Relaxed structures: In0.375Ga0.625As0.4375Sb0.5625/In0.125Al0.75Ga0.125As0.1875Sb0.8125 on InAs(001)

Each layer is strained to the substrate's lattice, and an alloy is one quasirandom cell.

A superlattice of the two layers (Al19As13Ga17In12Sb35), relaxed in r2SCAN:
96
Lattice="8.6069 0 0 0 8.6069 0 0 0 36.5364" pbc="T T T"
Ga 4.256 8.525 0.629
Ga 8.546 4.309 0.692
Ga 4.352 4.372 0.708
In 0.036 8.6 0.684
As 6.461 4.298 2.016
Sb 2.133 4.313 2.231
Sb 6.34 8.592 2.184
Sb 2.251 8.604 2.355
In 6.496 2.294 3.717
In 6.42 6.287 3.697
Ga 2.105 2.198 3.843
Ga 2.182 6.418 3.828
As 0.054 2.207 5.232
Sb 0.044 6.441 5.319
Sb 4.251 2.285 5.369
Sb 4.255 6.309 5.435
In 8.532 0.14 6.862
In 4.397 0.024 6.952
In 0.019 4.204 6.966
Ga 4.286 4.258 7.068
As 6.365 4.263 8.422
As 6.484 0.054 8.526
As 2.242 4.245 8.45
Sb 2.137 0.042 8.552
Ga 6.431 6.43 9.729
Ga 2.177 6.305 9.802
Ga 6.424 2.195 9.869
Ga 2.183 2.29 9.962
As 8.592 2.307 11.181
Sb 8.592 6.312 11.213
As 4.316 2.192 11.29
Sb 4.315 6.443 11.33
In 0.044 0.112 12.61
Ga 4.259 0.15 12.703
Ga 4.386 4.179 12.77
Ga 8.529 4.19 12.763
As 6.461 4.202 14.118
Sb 6.394 0.06 14.186
Sb 2.153 4.237 14.261
Sb 2.203 0.068 14.361
In 6.424 6.32 15.642
Ga 2.194 6.423 15.747
Ga 2.082 2.192 15.943
In 6.532 2.251 15.874
Sb 0.065 6.359 17.264
As 0.082 2.252 17.402
Sb 4.252 6.418 17.384
Sb 4.236 2.176 17.462
In 8.604 0.04 18.861
Al 0.041 4.246 18.854
Al 4.316 8.583 18.92
Al 4.28 4.312 18.981
Sb 6.488 4.315 20.439
Sb 2.13 4.326 20.492
Sb 2.232 8.571 20.517
Sb 6.385 8.591 20.561
Al 2.152 2.148 21.973
Al 6.46 2.192 22.031
Al 2.244 6.445 22.085
Al 6.366 6.408 22.091
Sb 4.271 2.181 23.518
Sb 0.015 6.439 23.543
As 4.29 6.412 23.511
Sb 0.039 2.166 23.561
Al 4.287 8.498 24.89
Al 4.197 4.399 24.996
Ga 0.022 8.589 25.044
Al 0.139 4.323 25.135
Sb 6.421 4.264 26.441
Sb 6.419 0.045 26.453
As 2.22 4.354 26.521
Sb 2.195 8.577 26.528
Al 2.192 2.277 27.916
Al 6.418 2.165 28.016
Ga 2.241 6.369 28.024
In 6.344 6.451 28.131
Sb 0.025 2.252 29.483
Sb 4.272 2.15 29.552
Sb 0.109 6.363 29.56
As 4.166 6.444 29.606
Al 4.275 4.398 30.99
Al 4.234 8.5 31.011
In 0.047 0.008 31.152
Al 0.004 4.305 31.165
Sb 2.211 4.327 32.628
Sb 6.375 4.351 32.606
Sb 6.312 8.555 32.664
Sb 2.283 8.571 32.786
Al 6.38 2.165 34.118
Al 2.199 2.199 34.176
Al 2.299 6.389 34.295
Al 6.29 6.433 34.272
Sb 8.584 2.238 35.599
Sb 8.598 6.363 35.61
Sb 4.298 2.172 35.754
As 4.294 6.42 35.786
